Relaxed structures: Pm-3m MgAg(100) on Fm-3m TiN(100)

4 cells of MgAg(100) on 5 of TiN(100), with [001] along [01-3]; the film is strained by +1.8% and +1.8% in the plane and −2.3% along its normal. The learned potential PET-MAD placed the film on the substrate, for up to three pairs of terminations. DFT then relaxed up to 6 Å on each side of the interface, with the rest of the substrate held and the rest of the film rigid, and the same atoms of each slab alone.

The interface (16 Ag, 16 Mg, 30 N and 30 Ti atoms), relaxed in r2SCAN+rVV10:
92
Lattice="2.9929 5.9858 0 -5.9858 2.9929 0 0 0 38.4" pbc="T T F"
N -5.984 2.993 7.198
N -2.991 2.993 7.198
N 0.001 2.993 7.198
N -2.991 5.985 7.198
N 0.001 5.985 7.198
Ti -1.496 1.494 7.381
Ti -4.489 4.487 7.381
Ti -1.496 4.487 7.381
Ti 1.497 4.487 7.381
Ti -1.496 7.48 7.381
N -1.497 1.495 9.362
Ti -2.995 2.991 9.382
Ti -0.002 2.991 9.382
N -4.49 4.488 9.362
N -1.497 4.488 9.362
N 1.496 4.488 9.362
Ti -2.995 5.984 9.382
Ti -0.002 5.984 9.382
Ti 2.991 5.984 9.382
N -1.497 7.481 9.362
Ti -1.499 1.496 11.462
N -2.993 2.992 11.492
N 0 2.992 11.492
Ti -4.492 4.489 11.462
Ti -1.499 4.489 11.462
Ti 1.494 4.489 11.462
N -2.993 5.984 11.492
N 0 5.985 11.492
N 2.992 5.984 11.492
Ti -1.499 7.482 11.462
N -1.498 1.494 13.574
Ti -2.995 2.99 13.604
Ti 0 2.99 13.605
N -4.492 4.488 13.574
N -1.498 4.488 13.553
N 1.496 4.488 13.574
Ti -2.996 5.985 13.604
Ti 0 5.986 13.605
Ti 2.992 5.985 13.625
N -1.498 7.482 13.574
Ti -1.483 1.493 15.7
N -2.992 2.986 15.692
N 0.005 2.995 15.693
Ti -4.493 4.472 15.7
Ti -1.498 4.49 15.655
Ti 1.498 4.504 15.7
N -3.001 5.983 15.691
N -0.004 5.991 15.691
N 2.991 5.986 15.731
Ti -1.515 7.484 15.7
Ti -2.951 2.978 17.681
Ti 0.011 3.034 17.681
Ti -3.01 5.94 17.68
Ti -0.045 5.998 17.679
Ti 0 0.001 17.76
N -1.497 4.488 17.758
N -1.479 1.522 17.917
N -4.466 4.469 17.917
N 1.469 4.507 17.911
N -1.517 7.457 17.911
Mg -1.238 1.928 20.097
Mg -4.028 4.225 20.098
Mg 1.076 4.773 20.081
Mg -1.781 7.03 20.079
Ag -1.494 4.466 21.58
Ag -0.001 0.023 21.721
Ag -3.065 1.579 21.984
Ag 1.311 2.973 21.975
Mg -3.794 3.78 23.435
Mg 0.678 5.276 23.397
Mg -2.339 6.724 23.378
Mg -0.839 2.255 23.455
Ag 1.421 3.013 25.035
Ag -1.572 4.509 25.035
Ag 2.917 6.006 25.035
Ag -0.075 7.502 25.035
Mg -0.824 2.264 26.64
Mg -3.817 3.761 26.64
Mg 0.673 5.257 26.64
Mg -2.32 6.754 26.64
Ag 1.42 3.014 28.215
Ag -1.573 4.511 28.215
Ag 2.917 6.007 28.215
Ag -0.076 7.503 28.215
Mg -0.824 2.263 29.845
Mg -3.817 3.76 29.845
Mg 0.672 5.256 29.845
Mg -2.321 6.753 29.845
Ag 1.42 3.012 31.321
Ag -1.573 4.508 31.321
Ag 2.917 6.005 31.321
Ag -0.076 7.501 31.321

The strained slab of Pm-3m MgAg(100) alone (16 Ag and 16 Mg atoms), relaxed in r2SCAN+rVV10:
32
Lattice="2.9929 5.9858 0 -5.9858 2.9929 0 0 0 24" pbc="T T F"
Mg -0.824 2.264 6.439
Mg -3.825 3.762 6.44
Mg 0.664 5.259 6.438
Mg -2.321 6.752 6.439
Ag 1.419 3.019 7.952
Ag -1.579 4.504 7.952
Ag 2.908 6.001 7.951
Ag -0.076 7.506 7.951
Mg -0.827 2.264 9.613
Mg -3.823 3.761 9.613
Mg 0.666 5.258 9.613
Mg -2.323 6.753 9.613
Ag 1.416 3.013 11.213
Ag -1.577 4.509 11.213
Ag 2.912 6.006 11.213
Ag -0.081 7.502 11.213
Mg -0.829 2.264 12.818
Mg -3.822 3.761 12.818
Mg 0.668 5.257 12.818
Mg -2.325 6.754 12.818
Ag 1.415 3.014 14.393
Ag -1.578 4.511 14.393
Ag 2.911 6.007 14.393
Ag -0.082 7.503 14.393
Mg -0.83 2.263 16.024
Mg -3.823 3.76 16.024
Mg 0.667 5.256 16.024
Mg -2.326 6.753 16.024
Ag 1.415 3.012 17.5
Ag -1.578 4.508 17.5
Ag 2.911 6.005 17.5
Ag -0.082 7.501 17.5

The interface (16 Ag, 16 Mg, 30 N and 30 Ti atoms), relaxed in r2SCAN+rVV10:
92
Lattice="2.9929 5.9858 0 -5.9858 2.9929 0 0 0 38.4" pbc="T T F"
N -5.984 2.993 7.135
N -2.991 2.993 7.135
N 0.001 2.993 7.135
N -2.991 5.985 7.135
N 0.001 5.985 7.135
Ti -1.496 1.494 7.317
Ti -4.489 4.487 7.317
Ti -1.496 4.487 7.317
Ti 1.497 4.487 7.317
Ti -1.496 7.48 7.317
N -1.497 1.495 9.298
Ti -2.995 2.991 9.318
Ti -0.002 2.991 9.318
N -4.49 4.488 9.298
N -1.497 4.488 9.298
N 1.496 4.488 9.298
Ti -2.995 5.984 9.318
Ti -0.002 5.984 9.318
Ti 2.991 5.984 9.318
N -1.497 7.481 9.298
Ti -1.499 1.496 11.398
N -2.993 2.992 11.428
N 0 2.992 11.428
Ti -4.492 4.489 11.398
Ti -1.499 4.489 11.398
Ti 1.494 4.489 11.398
N -2.993 5.984 11.428
N 0 5.985 11.428
N 2.992 5.984 11.428
Ti -1.499 7.482 11.398
N -1.5 1.497 13.508
Ti -0.002 2.993 13.539
N -4.493 4.489 13.5
N -1.499 4.489 13.502
N 1.495 4.49 13.499
Ti -2.996 5.986 13.538
Ti -0.002 5.984 13.546
Ti 2.99 5.986 13.543
N -1.498 7.481 13.507
Ti -2.996 2.994 13.55
Ti -1.502 1.495 15.627
Ti -4.483 4.489 15.618
Ti -1.501 4.488 15.622
Ti 1.486 4.486 15.615
Ti -1.499 7.49 15.626
N -2.994 2.992 15.671
N -0.004 2.988 15.655
N -2.994 5.99 15.653
N -0.007 5.987 15.664
N 2.988 5.987 15.658
Ti -2.979 3.023 17.694
Ti 0.026 2.969 17.674
N -4.498 4.495 17.727
N -1.498 4.49 17.74
N 1.496 4.486 17.715
Ti -0.029 5.948 17.683
Ti -3.007 6.016 17.673
Ti 2.974 5.991 17.673
N -1.498 1.489 17.758
N -1.506 7.485 17.755
Ag -1.728 1.028 20.14
Ag -1.58 8.075 20.15
Ag -0.366 3.772 20.378
Ag -3.086 5.23 20.397
Mg 2.035 4.604 21.593
Mg 0.555 1.453 21.673
Mg -0.862 6.055 21.844
Mg -2.526 2.98 21.893
Ag -0.161 3.756 23.381
Ag -3.231 5.308 23.381
Ag 1.36 6.752 23.441
Ag -1.767 8.244 23.437
Mg 0.547 1.525 25.02
Mg -2.446 3.022 25.02
Mg 2.044 4.518 25.02
Mg -0.949 6.015 25.02
Ag -0.201 3.77 26.625
Ag -3.194 5.266 26.625
Ag 1.296 6.763 26.625
Ag -1.697 8.259 26.625
Mg 0.548 1.524 28.183
Mg -2.445 3.021 28.183
Mg 2.045 4.517 28.183
Mg -0.948 6.014 28.183
Ag -0.2 3.769 29.819
Ag -3.193 5.266 29.819
Ag 1.296 6.762 29.819
Ag -1.697 8.259 29.819
Mg 0.548 1.524 31.323
Mg -2.445 3.021 31.323
Mg 2.044 4.517 31.323
Mg -0.949 6.014 31.323

The strained slab of Pm-3m MgAg(100) alone (16 Ag and 16 Mg atoms), relaxed in r2SCAN+rVV10:
32
Lattice="2.9929 5.9858 0 -5.9858 2.9929 0 0 0 24" pbc="T T F"
Ag -0.216 3.775 6.466
Ag -3.209 5.272 6.466
Ag 1.28 6.768 6.466
Ag -1.713 8.264 6.466
Mg 0.532 1.53 7.94
Mg -2.461 3.027 7.94
Mg 2.028 4.523 7.94
Mg -0.965 6.02 7.94
Ag -0.217 3.775 9.605
Ag -3.21 5.272 9.605
Ag 1.28 6.768 9.605
Ag -1.713 8.265 9.605
Mg 0.531 1.53 11.189
Mg -2.461 3.027 11.189
Mg 2.028 4.523 11.189
Mg -0.965 6.02 11.189
Ag -0.217 3.775 12.794
Ag -3.21 5.272 12.794
Ag 1.28 6.768 12.794
Ag -1.713 8.264 12.794
Mg 0.532 1.53 14.351
Mg -2.461 3.026 14.351
Mg 2.029 4.523 14.351
Mg -0.964 6.019 14.351
Ag -0.216 3.775 15.988
Ag -3.209 5.271 15.988
Ag 1.28 6.768 15.988
Ag -1.713 8.264 15.988
Mg 0.532 1.53 17.492
Mg -2.461 3.026 17.492
Mg 2.028 4.522 17.492
Mg -0.965 6.019 17.492
